Relaxed point defects in Er2Pt2O7 (Fd-3m)

Each is one defect in a periodic cell, named by the atoms that it adds and removes. Nearby atoms may have rearranged, and its site needn't be the most stable one. Unless it was free, the lattice is the bulk crystal's, which may come from another functional.

O in place of one Er atom (Er15O57Pt16, charge -2, atomic moments summing to 0.9 μB), loosely relaxed in r2SCAN:
88
Lattice="0 10.1155 0 -10.1155 0 0 0 0 10.1155" pbc="T T T"
Pt -5.061 0.015 0.009
Pt -2.546 2.558 0.004
Pt -10.111 5.064 0.01
Pt -7.566 7.579 0.004
O -0.994 9.134 0.456
O -1.285 3.834 0.924
O -6.291 8.84 0.924
O -8.783 1.343 1.345
O -5.993 1.272 1.267
O -3.811 3.486 1.269
O -8.853 4.133 1.268
O -6.638 6.313 1.269
O -3.79 6.333 1.257
O -0.902 6.319 1.3
O -3.807 9.223 1.3
O -1.747 1.456 1.444
O -8.67 8.377 1.443
O -6.325 3.799 1.588
O -1.301 8.824 1.838
Pt -5.079 2.544 2.527
Er -0.016 2.479 2.466
Pt -7.58 5.046 2.527
Er -2.522 5.074 2.521
Er -5.05 7.603 2.52
Er -7.647 10.109 2.466
Pt -2.578 0.064 2.58
Pt -10.062 7.549 2.581
O -3.833 1.292 3.483
O -8.832 6.293 3.482
O -1.29 0.957 3.837
O -6.326 1.601 3.796
O -8.523 3.8 3.796
O -4.134 3.807 3.789
O -1.27 3.809 3.797
O -6.318 5.992 3.789
O -1.271 6.649 3.807
O -9.168 8.836 3.837
O -6.315 8.855 3.797
O -3.475 8.853 3.807
O -8.848 1.277 4.124
O -3.796 6.328 4.126
Pt -7.588 2.537 5.049
Pt -10.112 0.014 5.05
Er -5.076 0.002 5.072
Er -2.532 2.557 5.063
Er -0.007 5.049 5.072
Pt -5.057 5.068 5.055
Er -7.567 7.593 5.062
Pt -2.528 7.597 5.068
O -1.253 8.871 5.93
O -6.321 3.803 5.992
O -6.658 1.279 6.321
O -3.813 1.292 6.306
O -0.922 1.287 6.301
O -8.845 3.467 6.322
O -3.796 4.145 6.319
O -8.832 6.312 6.306
O -5.98 6.328 6.32
O -1.578 6.313 6.301
O -3.811 8.547 6.302
O -8.838 9.203 6.3
O -1.276 3.798 6.658
O -6.327 8.848 6.658
Pt -7.585 0.006 7.582
Er -2.486 0.071 7.63
Er -5.068 2.54 7.592
Pt -0.004 2.541 7.582
Er -7.585 5.056 7.592
Pt -2.525 5.076 7.58
Er -10.054 7.639 7.629
Pt -5.049 7.599 7.58
O -8.739 1.386 8.406
O -1.558 8.566 8.425
O -3.808 6.316 8.511
O -6.307 0.923 8.839
O -1.375 1.703 8.755
O -9.202 3.818 8.839
O -3.465 3.805 8.83
O -6.319 6.658 8.83
O -8.421 8.75 8.754
O -6.327 3.797 8.858
O -1.248 5.964 8.858
O -4.161 8.877 8.858
O -3.825 1.301 9.199
O -8.824 6.3 9.198
Er -2.491 7.633 10.038
Er -7.667 2.458 10.094
Er -5.06 5.064 10.114

O in place of one Pt atom (Er16O57Pt15, charge -2), loosely relaxed in r2SCAN:
88
Lattice="0 10.1155 0 -10.1155 0 0 0 0 10.1155" pbc="T T T"
Er -7.601 2.552 0.008
Pt -0.001 5.04 0.006
Pt -7.613 7.587 0
Er -2.547 7.577 0.014
O -1.283 3.767 0.914
O -6.335 8.833 0.942
O -8.874 1.247 1.242
O -6.073 1.251 1.248
O -3.846 3.43 1.152
O -6.683 6.288 1.197
O -1.641 1.257 1.258
O -8.857 4.076 1.269
O -3.803 6.309 1.323
O -0.937 6.299 1.274
O -8.876 8.519 1.269
O -3.825 9.168 1.255
O -6.298 3.814 1.614
O -1.271 8.838 1.57
Er -10.082 2.53 2.524
Pt -5.036 2.497 2.495
Er -2.577 4.932 2.52
Pt -7.586 5.091 2.526
Er -5.182 7.537 2.519
Pt -0.022 7.576 2.53
Pt -2.553 10.064 2.511
Er -7.603 0.017 2.551
O -3.848 1.151 3.427
O -8.903 6.298 3.45
O -3.934 3.649 3.651
O -6.369 6.141 3.694
O -1.285 0.909 3.764
O -6.3 1.615 3.812
O -8.49 3.822 3.819
O -1.203 3.778 3.778
O -1.285 6.639 3.797
O -3.477 8.736 3.762
O -9.198 8.848 3.782
O -6.327 8.9 3.802
O -8.857 1.272 4.074
O -3.631 6.095 4.376
Er -2.574 2.514 4.927
Pt -0.001 0.01 5.037
Er -10.107 5.05 5.048
Er -7.5 7.478 5.045
Pt -7.586 2.531 5.087
Pt -2.504 7.575 5.101
Er -5.061 10.105 5.057
O -4.396 5.434 5.451
O -1.283 8.907 5.983
O -6.37 3.708 6.124
O -3.648 4.35 6.128
O -6.679 1.207 6.288
O -3.801 1.324 6.304
O -0.935 1.276 6.299
O -8.902 3.456 6.298
O -8.896 6.313 6.307
O -3.806 8.529 6.333
O -8.867 9.191 6.322
O -1.538 6.373 6.375
O -6.186 6.455 6.446
O -1.281 3.8 6.642
O -6.3 8.919 6.682
Er -5.173 2.54 7.517
Er -7.498 5.055 7.474
Pt -7.61 0.006 7.585
Er -2.546 0.019 7.577
Pt -0.021 2.534 7.576
Pt -2.501 5.094 7.581
Er -10.082 7.596 7.589
Pt -5.108 7.619 7.616
O -8.874 1.273 8.513
O -3.808 6.331 8.526
O -3.473 3.764 8.745
O -6.329 0.947 8.826
O -1.268 1.568 8.838
O -9.196 3.786 8.845
O -1.282 8.842 8.84
O -6.325 3.805 8.891
O -1.28 5.99 8.902
O -6.305 6.681 8.912
O -8.545 8.875 8.87
O -4.086 8.872 8.868
O -3.821 1.258 9.163
O -8.869 6.325 9.183
Pt -5.078 0.002 10.111
Pt -2.549 2.514 10.065
Er -5.062 5.058 10.106
Er -0.022 10.11 10.107

O in place of one Pt atom (Er16O57Pt15, charge -4), loosely relaxed in r2SCAN:
88
Lattice="0 10.1155 0 -10.1155 0 0 0 0 10.1155" pbc="T T T"
Er -7.6 2.552 0.004
O -1.28 3.793 0.92
O -6.339 8.848 0.93
O -6.06 1.25 1.233
O -1.577 1.258 1.25
O -3.826 3.442 1.201
O -8.872 4.067 1.245
O -6.677 6.291 1.207
O -3.818 6.303 1.199
O -8.868 8.528 1.246
O -8.865 1.257 1.251
O -0.939 6.315 1.273
O -3.802 9.179 1.265
O -6.314 3.805 1.599
O -1.262 8.854 1.579
Er -7.582 0.007 2.533
Pt -2.529 0 2.51
Pt -5.036 2.511 2.502
Er -10.112 2.552 2.516
Pt -7.601 5.082 2.514
Pt -0.005 7.584 2.517
Er -2.67 5.064 2.635
Er -5.092 7.478 2.6
O -3.823 1.213 3.425
O -8.906 6.291 3.435
O -4 3.68 3.705
O -6.405 6.094 3.706
O -1.285 0.933 3.793
O -6.315 1.602 3.799
O -8.518 3.806 3.802
O -1.243 3.796 3.781
O -1.207 6.672 3.823
O -9.19 8.85 3.774
O -6.322 8.887 3.794
O -3.437 8.944 3.836
O -3.686 6.509 3.866
O -8.881 1.253 4.059
Er -2.612 2.556 4.959
Er -7.509 7.474 5.021
Pt -2.523 7.602 5.013
Pt -0.004 10.108 5.05
Pt -7.609 2.514 5.078
Er -0.025 5.053 5.056
Er -5.063 10.108 5.051
O -4.347 5.121 5.724
O -1.258 8.855 6.042
O -6.401 3.684 6.108
O -6.685 1.216 6.294
O -3.805 1.279 6.308
O -0.936 1.253 6.314
O -8.909 3.444 6.291
O -8.912 6.302 6.294
O -1.594 6.313 6.309
O -3.819 8.516 6.292
O -8.846 9.178 6.311
O -3.717 4.064 6.413
O -6.24 6.502 6.431
O -1.26 3.77 6.651
O -6.272 8.944 6.68
Er -7.479 5.061 7.443
Er -5.157 2.55 7.505
Pt -0.012 2.518 7.58
Pt -2.497 5.022 7.619
Pt -5.099 7.603 7.592
Er -0.007 7.57 7.566
Pt -7.601 10.114 7.586
Er -2.546 10.111 7.568
O -8.865 1.258 8.532
O -3.806 6.309 8.518
O -6.324 0.933 8.831
O -1.271 1.574 8.843
O -9.2 3.791 8.836
O -1.267 8.863 8.847
O -6.336 3.795 8.871
O -3.465 3.767 8.858
O -1.237 6.069 8.873
O -6.287 6.673 8.909
O -8.538 8.854 8.852
O -4.069 8.857 8.854
O -3.8 1.253 9.174
O -8.839 6.313 9.171
Pt -2.535 2.518 10.103
Er -5.06 5.051 10.092
Pt -0.005 5.06 10.11
Pt -7.596 7.585 10.108
Er -2.548 7.569 10.104
Pt -5.066 10.107 10.108
Er -0.008 10.112 10.107

O in place of one Pt atom (Er16O57Pt15, charge -1, atomic moments summing to 0.9 μB), loosely relaxed in r2SCAN:
88
Lattice="0 10.1155 0 -10.1155 0 0 0 0 10.1155" pbc="T T T"
Er -7.599 2.545 0.019
Pt -10.113 5.041 0.012
Er -5.06 5.051 0.001
Pt -7.61 7.584 0.002
Er -2.541 7.577 0.023
O -1.276 3.761 0.91
O -6.335 8.833 0.942
O -3.842 3.431 1.148
O -8.877 1.249 1.245
O -6.066 1.251 1.248
O -6.674 6.29 1.208
O -3.822 9.165 1.247
O -1.643 1.257 1.256
O -8.843 4.095 1.278
O -3.8 6.308 1.327
O -0.938 6.299 1.273
O -8.869 8.512 1.27
O -6.292 3.817 1.637
O -1.269 8.837 1.568
Er -7.6 0.023 2.544
Er -10.086 2.53 2.526
Pt -5.025 2.496 2.495
Er -2.567 4.925 2.511
Pt -7.575 5.094 2.547
Er -5.164 7.547 2.52
Pt -0.022 7.575 2.525
Pt -2.552 10.064 2.507
O -3.843 1.148 3.426
O -8.906 6.302 3.456
O -3.938 3.651 3.65
O -6.372 6.146 3.727
O -1.277 0.908 3.759
O -6.293 1.636 3.815
O -8.467 3.835 3.832
O -1.192 3.784 3.784
O -1.293 6.643 3.795
O -3.474 8.73 3.76
O -9.202 8.853 3.777
O -6.328 8.903 3.799
O -8.843 1.281 4.091
O -3.653 6.092 4.381
Er -2.566 2.511 4.923
Pt -10.113 0.015 5.038
Er -5.06 0.002 5.049
Er -7.557 7.526 5.005
Pt -7.575 2.548 5.091
Er -10.113 5.059 5.057
Pt -2.505 7.571 5.1
O -4.43 5.392 5.392
O -1.284 8.903 5.969
O -6.371 3.733 6.138
O -3.656 4.375 6.1
O -6.673 1.212 6.289
O -3.8 1.329 6.304
O -0.937 1.275 6.298
O -8.905 3.462 6.3
O -8.862 6.322 6.318
O -3.804 8.517 6.332
O -8.868 9.192 6.321
O -1.531 6.378 6.376
O -6.175 6.456 6.451
O -1.291 3.799 6.645
O -6.305 8.904 6.669
Er -5.162 2.528 7.539
Er -7.556 5.009 7.522
Pt -7.609 0.006 7.581
Er -2.541 0.025 7.574
Pt -0.022 2.528 7.573
Pt -2.505 5.102 7.571
Er -10.081 7.602 7.597
Pt -5.098 7.6 7.597
O -8.87 1.272 8.508
O -3.806 6.333 8.514
O -3.471 3.763 8.732
O -6.334 0.944 8.829
O -1.268 1.567 8.835
O -9.2 3.782 8.849
O -1.292 8.84 8.838
O -6.326 3.801 8.9
O -1.283 5.973 8.9
O -6.308 6.668 8.899
O -8.538 8.871 8.868
O -4.131 8.856 8.852
O -3.821 1.25 9.16
O -8.869 6.324 9.185
Pt -5.086 0.002 10.114
Pt -2.551 2.509 10.063
Er -0.021 10.109 10.106

O in place of one Pt atom (Er16O57Pt15, charge -3, atomic moments summing to 0.9 μB), loosely relaxed in r2SCAN:
88
Lattice="0 10.1155 0 -10.1155 0 0 0 0 10.1155" pbc="T T T"
Er -7.599 2.549 0.015
Er -2.545 7.581 0
Pt -5.068 10.112 -0.001
O -1.279 3.786 0.914
O -6.331 8.846 0.935
O -6.052 1.259 1.247
O -1.596 1.267 1.242
O -3.829 3.444 1.191
O -8.865 4.075 1.25
O -6.671 6.299 1.217
O -3.806 6.307 1.218
O -8.863 1.25 1.25
O -0.931 6.318 1.265
O -8.861 8.531 1.252
O -3.8 9.178 1.257
O -6.306 3.811 1.609
O -1.257 8.856 1.574
Er -10.1 2.549 2.515
Pt -5.032 2.516 2.509
Pt -7.593 5.085 2.521
Pt 0.001 7.587 2.518
Er -7.578 10.114 2.537
Pt -2.532 10.109 2.502
Er -2.635 5.045 2.606
Er -5.08 7.463 2.62
O -3.829 1.196 3.422
O -8.896 6.298 3.44
O -3.961 3.671 3.7
O -6.392 6.084 3.721
O -1.279 0.929 3.779
O -6.305 1.607 3.809
O -8.507 3.81 3.808
O -1.226 3.794 3.782
O -1.211 6.67 3.816
O -9.181 8.847 3.782
O -6.314 8.877 3.8
O -3.442 8.904 3.807
O -3.68 6.432 3.946
O -8.868 1.259 4.062
Er -2.585 2.52 4.936
Er -7.491 7.462 5.033
Pt -2.514 7.607 5.013
Pt 0.001 10.111 5.046
Pt -7.606 2.515 5.081
Er -0.01 5.056 5.051
Er -5.062 10.105 5.051
O -4.436 5.23 5.67
O -1.259 8.868 6.03
O -6.414 3.672 6.151
O -6.689 1.196 6.286
O -3.805 1.304 6.308
O -0.939 1.257 6.307
O -8.924 3.444 6.284
O -3.776 4.205 6.347
O -8.893 6.307 6.306
O -1.594 6.327 6.31
O -3.818 8.521 6.295
O -8.857 9.179 6.314
O -6.161 6.429 6.432
O -1.299 3.775 6.645
O -6.307 8.902 6.673
Er -5.178 2.521 7.528
Er -7.507 5.045 7.478
Er -2.546 0 7.568
Pt -0.027 2.522 7.574
Pt -2.508 5.065 7.607
Er -10.114 7.581 7.568
Pt -5.1 7.608 7.601
Pt -7.611 10.108 7.583
O -8.872 1.266 8.514
O -3.803 6.327 8.517
O -6.335 0.929 8.835
O -1.276 1.573 8.839
O -9.203 3.786 8.834
O -3.472 3.775 8.816
O -1.271 8.854 8.843
O -6.332 3.794 8.889
O -1.247 6.027 8.864
O -6.299 6.67 8.902
O -8.543 8.855 8.856
O -4.084 8.869 8.854
O -3.807 1.258 9.171
O -8.848 6.318 9.178
Pt -2.54 2.522 10.088
Er -5.063 5.056 10.104
Pt -0.002 5.051 10.111
Pt -7.595 7.588 10.113
Er -0.008 10.111 10.105

Er in place of one O atom (Er17O55Pt16, charge +1), loosely relaxed in r2SCAN:
88
Lattice="0 10.1155 0 -10.1155 0 0 0 0 10.1155" pbc="T T T"
Pt -7.561 7.621 0.02
O -1.246 3.819 0.907
O -6.364 9.01 0.981
O -3.675 9.279 1.101
O -1.495 1.299 1.228
O -3.761 3.55 1.225
O -0.925 6.325 1.233
O -8.763 1.253 1.274
O -8.878 4.138 1.256
O -6.66 6.317 1.273
O -3.792 6.343 1.267
O -8.893 8.481 1.266
O -6.403 3.764 1.48
O -1.221 8.842 1.593
Er -5.118 0.117 2.413
Pt -5.075 2.644 2.421
Pt -2.41 0.045 2.482
Er -10.092 2.57 2.496
Pt -7.603 5.024 2.511
Er -2.511 5.036 2.533
Pt -0.029 7.529 2.532
Er -5.135 7.282 2.606
Er -8.011 9.955 2.686
O -3.673 1.429 3.363
O -8.852 6.289 3.469
O -6.364 1.549 3.632
O -3.498 8.936 3.707
O -1.221 0.935 3.801
O -8.505 3.76 3.773
O -1.197 3.782 3.766
O -6.348 5.922 3.833
O -1.285 6.627 3.79
O -6.335 8.875 3.769
O -3.902 3.965 3.929
O -9.282 8.731 3.912
O -8.892 1.26 4.16
O -3.842 6.402 4.16
Pt -7.561 2.507 5.022
Er -2.54 2.592 5.043
Pt -2.537 7.62 5.023
Er -10.11 5.045 5.051
Pt -5.017 5.068 5.114
Er -7.596 7.523 5.121
Pt -0.029 10.112 5.114
Er -5.135 10.036 5.362
O -6.274 3.748 5.963
O -1.286 8.854 6.015
O -3.843 8.482 6.241
O -6.66 1.254 6.324
O -3.791 1.261 6.3
O -0.925 1.295 6.317
O -8.792 3.454 6.305
O -8.876 6.311 6.332
O -6.084 6.294 6.349
O -1.615 6.354 6.289
O -3.799 4.143 6.394
O -8.853 9.175 6.354
O -1.224 3.826 6.626
O -6.349 8.81 6.722
Pt -7.603 0.017 7.62
Pt -10.098 2.546 7.559
Er -5.03 2.561 7.59
Er -7.573 5.063 7.579
Pt -2.497 5.066 7.576
Pt -5.018 7.529 7.576
Er -10.11 7.592 7.598
Er -2.51 10.11 7.607
O -8.878 1.272 8.505
O -3.799 6.248 8.499
O -3.901 8.714 8.679
O -1.247 1.62 8.824
O -9.167 3.802 8.842
O -6.303 3.82 8.823
O -3.42 3.803 8.839
O -1.225 6.016 8.817
O -6.403 1.047 8.88
O -6.274 6.679 8.896
O -8.505 8.872 8.884
O -1.197 8.877 8.861
O -3.763 1.302 9.093
O -8.792 6.337 9.189
Pt -5.076 0.107 10.001
Er -10.093 0.031 10.073
Er -7.624 2.586 10.057
Pt -2.504 2.555 10.088
Pt -10.098 5.084 10.098
Er -5.029 5.052 10.082
Er -2.54 7.599 10.051

Er in place of one O atom (Er17O55Pt16, charge +5), loosely relaxed in r2SCAN:
88
Lattice="0 10.1155 0 -10.1155 0 0 0 0 10.1155" pbc="T T T"
Pt -2.483 2.528 0
Pt -7.588 7.633 0
O -1.24 3.818 0.903
O -6.298 8.876 0.903
O -6.011 1.334 1.195
O -8.782 4.105 1.195
O -1.408 1.237 1.291
O -3.754 3.467 1.255
O -3.784 6.332 1.254
O -0.92 6.267 1.262
O -6.649 6.362 1.255
O -8.878 8.707 1.291
O -3.848 9.195 1.262
O -6.277 3.838 1.567
O -1.395 8.72 1.642
Pt -5.042 2.564 2.5
Er -0.012 2.964 2.54
Pt -7.551 5.073 2.5
Er -2.605 5.069 2.535
Er -5.047 7.51 2.534
Pt -0.021 7.461 2.549
Er -7.152 10.104 2.54
Pt -2.655 10.095 2.549
Er -0.021 10.094 2.549
O -3.848 1.266 3.449
O -8.849 6.268 3.449
O -6.296 1.625 3.768
O -8.491 3.819 3.768
O -4.128 3.789 3.792
O -1.288 3.846 3.817
O -6.326 5.988 3.792
O -1.273 6.592 3.802
O -6.269 8.828 3.817
O -3.523 8.842 3.802
O -1.395 0.887 3.923
O -8.878 1.237 3.937
O -9.229 8.721 3.923
O -3.793 6.323 4.145
Pt -7.587 2.528 5.011
Er -2.568 2.577 5.096
Pt -5.067 5.049 5.056
Er -0.006 5.069 5.134
Er -7.538 7.548 5.096
Pt -2.525 7.591 5.053
Er -5.047 10.109 5.134
Pt -0.022 10.094 5.182
O -6.344 3.772 5.956
O -1.274 8.842 6.052
O -6.649 1.273 6.283
O -3.784 1.275 6.312
O -8.843 3.466 6.283
O -3.807 4.135 6.335
O -8.841 6.332 6.312
O -5.98 6.309 6.335
O -1.616 6.323 6.321
O -3.793 8.499 6.321
O -0.919 1.266 6.377
O -8.85 9.196 6.377
O -1.263 3.789 6.656
O -6.326 8.852 6.656
Pt -7.551 0.028 7.572
Er -5.023 2.546 7.552
Pt -10.088 2.564 7.572
Pt -2.528 5.049 7.595
Er -7.57 5.092 7.552
Er -0.007 7.51 7.575
Pt -5.067 7.588 7.595
Er -2.606 10.109 7.575
O -8.782 1.334 8.541
O -3.807 6.309 8.509
O -6.278 0.962 8.807
O -1.24 1.625 8.826
O -9.154 3.837 8.807
O -6.279 3.836 8.808
O -1.289 8.827 8.797
O -8.491 8.876 8.826
O -3.428 3.771 8.873
O -1.264 5.988 8.855
O -6.344 6.687 8.873
O -4.128 8.852 8.855
O -3.755 1.272 9.177
O -8.844 6.361 9.177
Er -0.012 10.103 9.68
Er -7.447 2.669 9.976
Pt -5.043 0.028 10.08
Pt -10.088 5.072 10.08
Er -5.023 5.092 10.098
Er -2.568 7.548 10.067

Er in place of one O atom (Er17O55Pt16, charge -1), loosely relaxed in r2SCAN:
88
Lattice="0 10.1155 0 -10.1155 0 0 0 0 10.1155" pbc="T T T"
Pt -0.08 5.059 0.005
Er -2.557 7.559 0.019
Pt -5.056 10.036 0.006
Pt -2.59 2.44 0.088
Er -5.156 4.96 0.079
Pt -7.675 7.526 0.087
Er -7.82 2.296 0.232
O -0.044 1.747 0.781
O -8.369 10.069 0.782
O -1.459 3.909 0.962
O -6.206 8.656 0.962
O -5.882 1.343 1.186
O -8.773 4.234 1.186
O -3.826 3.43 1.344
O -6.686 6.29 1.344
O -3.826 6.29 1.278
O -0.937 6.327 1.312
O -1.156 8.96 1.349
O -3.788 9.179 1.312
O -6.319 3.796 1.716
Er -9.895 0.221 2.307
Pt -2.522 0.145 2.382
Pt -9.97 7.594 2.382
Er -7.041 0.048 2.481
Er -10.068 3.075 2.481
O -8.369 1.746 2.576
Pt -5.055 2.522 2.608
Pt -7.593 5.06 2.609
Er -2.603 5.108 2.617
Er -5.008 7.512 2.617
O -3.787 1.216 3.465
O -8.9 6.328 3.465
O -1.155 1.178 3.684
O -8.937 8.96 3.684
O -4.165 3.747 3.889
O -1.362 3.882 3.89
O -6.369 5.951 3.889
O -1.346 6.651 3.874
O -6.233 8.753 3.891
O -3.464 8.77 3.874
O -6.205 1.567 3.988
O -8.549 3.91 3.988
O -3.875 6.241 4.203
Pt -9.97 0.146 5.05
Pt -7.675 2.44 5.119
Er -2.556 2.509 5.085
Pt -5.127 4.989 5.148
Er -0.089 5.108 5.131
Pt -2.606 7.51 5.134
Er -7.607 7.559 5.085
Er -5.007 10.027 5.132
O -1.346 8.77 5.993
O -6.382 3.734 6.084
O -0.936 1.217 6.316
O -8.899 9.179 6.316
O -6.685 1.184 6.355
O -3.826 1.25 6.355
O -8.932 3.431 6.354
O -3.865 4.051 6.394
O -1.676 6.241 6.403
O -8.866 6.289 6.354
O -6.065 6.251 6.394
O -3.874 8.44 6.403
O -1.361 3.747 6.692
O -6.368 8.754 6.692
Er -0.089 7.512 7.536
Er -2.603 10.027 7.536
Pt -0.081 2.524 7.585
Pt -7.592 10.035 7.585
Er -5.156 2.45 7.684
Er -7.666 4.96 7.684
Pt -2.618 4.988 7.656
Pt -5.127 7.497 7.656
O -8.773 1.343 8.409
O -3.865 6.251 8.594
O -1.459 1.566 8.734
O -8.55 8.656 8.734
O -6.319 0.814 8.848
O -9.302 3.796 8.848
O -1.362 8.754 8.762
O -3.556 3.734 8.91
O -1.361 5.952 8.897
O -6.382 6.56 8.91
O -4.164 8.755 8.897
O -6.458 3.658 8.987
O -3.826 1.185 9.214
O -8.931 6.29 9.214
Er -10.068 0.048 9.569

Pt in place of one O atom (Er16O55Pt17, charge +2), loosely relaxed in r2SCAN:
88
Lattice="0 10.1155 0 -10.1155 0 0 0 0 10.1155" pbc="T T T"
Pt -2.524 2.514 0.012
Er -5.043 5.052 0.004
O -6.275 8.812 0.835
O -1.259 3.791 0.919
O -3.745 9.144 1.202
Pt -6.129 1.232 1.29
O -8.757 1.26 1.268
O -1.559 1.265 1.262
O -3.746 3.506 1.315
O -8.862 4.154 1.25
O -6.657 6.325 1.261
O -3.788 6.325 1.262
O -0.927 6.32 1.262
O -8.868 8.487 1.272
O -1.258 8.856 1.612
O -6.269 3.847 1.687
Pt -2.526 0.015 2.511
Er -10.11 2.538 2.531
Pt -7.588 5.068 2.539
Er -2.492 5.083 2.528
Er -5.045 7.598 2.516
Pt -0.031 7.552 2.538
Pt -4.974 2.705 2.693
Er -7.899 9.912 2.733
O -3.747 1.324 3.497
O -8.866 6.304 3.452
O -1.259 0.913 3.787
O -6.276 1.69 3.83
O -8.511 3.789 3.785
O -1.226 3.782 3.781
O -6.319 5.99 3.796
O -1.272 6.637 3.806
O -6.363 8.857 3.785
O -3.471 8.873 3.767
O -3.935 3.913 3.908
O -9.287 8.734 3.909
O -3.827 6.381 4.129
O -8.871 1.254 4.155
Er -5.044 0.009 5.043
Pt -2.538 7.598 5.043
Pt -7.59 2.542 5.063
Er -2.492 2.533 5.081
Pt -5.037 5.079 5.074
Er -0.008 5.059 5.061
Er -7.557 7.545 5.095
Pt -0.032 10.103 5.091
O -6.316 3.796 5.985
O -1.272 8.835 6.004
O -6.658 1.263 6.316
O -3.787 1.263 6.317
O -0.928 1.264 6.323
O -8.857 3.463 6.31
O -8.853 6.321 6.32
O -6.003 6.316 6.324
O -1.626 6.323 6.319
O -3.827 8.512 6.259
O -8.866 9.19 6.339
O -3.824 4.136 6.374
O -1.269 3.806 6.64
O -6.319 8.844 6.65
Er -5.043 2.522 7.589
Pt -0.024 2.539 7.554
Pt -2.536 5.047 7.594
Er -7.56 5.09 7.551
Pt -5.036 7.566 7.561
Er -0.008 7.579 7.583
Pt -7.587 10.102 7.574
Er -2.491 10.114 7.558
O -8.86 1.276 8.489
O -3.824 6.267 8.506
O -9.269 3.895 8.747
O -3.933 8.731 8.728
O -6.265 0.837 8.791
O -1.269 6.002 8.835
O -6.316 6.656 8.844
O -1.258 1.607 8.851
O -6.354 3.786 8.856
O -3.468 3.772 8.869
O -8.511 8.856 8.853
O -1.225 8.861 8.86
O -3.745 1.211 9.134
O -8.857 6.331 9.179
Er -7.863 2.715 9.93
Pt -4.973 9.947 9.935
Pt -0.024 5.088 10.102
Pt -7.589 7.579 10.097
Er -2.492 7.56 10.108
Er -10.108 10.11 10.105

Pt in place of one O atom (Er16O55Pt17, charge +4, atomic moments summing to 1.9 μB), loosely relaxed in r2SCAN:
88
Lattice="0 10.1155 0 -10.1155 0 0 0 0 10.1155" pbc="T T T"
O -1.25 3.809 0.91
O -6.307 8.866 0.91
O -6.005 1.328 1.202
O -8.787 4.112 1.202
O -1.575 1.216 1.306
O -3.769 3.468 1.257
O -6.647 6.347 1.257
O -3.786 6.329 1.257
O -0.93 6.296 1.262
O -8.9 8.54 1.304
O -3.819 9.186 1.261
O -6.291 3.825 1.583
O -1.325 8.791 1.675
Pt -9.906 0.213 2.305
Er -7.212 0.01 2.524
Pt -5.042 2.556 2.511
Er -10.104 2.906 2.524
Pt -7.56 5.075 2.512
Er -2.588 5.072 2.541
Er -5.044 7.527 2.541
Pt -0.032 7.499 2.559
Pt -2.618 10.083 2.56
O -3.815 1.27 3.457
O -8.845 6.303 3.458
O -1.314 0.858 3.841
O -6.302 1.62 3.781
O -8.496 3.816 3.782
O -4.128 3.79 3.793
O -1.284 3.828 3.813
O -6.325 5.988 3.793
O -1.28 6.605 3.812
O -9.257 8.806 3.837
O -6.288 8.832 3.813
O -3.511 8.834 3.812
O -8.894 1.224 4.103
O -3.799 6.316 4.138
Pt -7.583 2.533 5.037
Er -2.559 2.569 5.088
Pt -5.067 5.049 5.057
Er -0.012 5.073 5.119
Er -7.546 7.557 5.088
Pt -2.535 7.58 5.065
Er -5.043 10.104 5.118
Pt -0.029 10.087 5.141
O -6.334 3.781 5.978
O -1.28 8.835 6.037
O -6.646 1.272 6.298
O -3.786 1.272 6.315
O -0.928 1.269 6.343
O -8.844 3.47 6.299
O -3.799 4.129 6.328
O -8.843 6.33 6.315
O -5.986 6.317 6.328
O -1.609 6.316 6.329
O -3.799 8.506 6.329
O -8.846 9.188 6.341
O -1.264 3.79 6.657
O -6.325 8.851 6.656
Pt -7.56 0.018 7.569
Er -5.032 2.539 7.562
Pt -10.098 2.555 7.569
Pt -2.528 5.048 7.596
Er -7.577 5.083 7.561
Er -0.013 7.526 7.571
Pt -5.067 7.588 7.596
Er -2.589 10.103 7.571
O -8.786 1.329 8.53
O -3.8 6.315 8.515
O -6.292 0.946 8.82
O -1.252 1.619 8.83
O -9.17 3.824 8.82
O -6.304 3.812 8.833
O -1.285 8.83 8.816
O -8.496 8.863 8.828
O -3.448 3.779 8.865
O -1.265 5.986 8.855
O -6.336 6.667 8.864
O -4.129 8.851 8.855
O -3.77 1.27 9.175
O -8.845 6.345 9.175
Er -10.105 0.008 9.732
Er -7.482 2.634 10.011
Pt -5.044 0.017 10.09
Pt -2.508 2.53 10.112
Pt -10.098 5.072 10.09
Er -5.032 5.083 10.107
Pt -7.585 7.607 10.112
Er -2.56 7.556 10.075
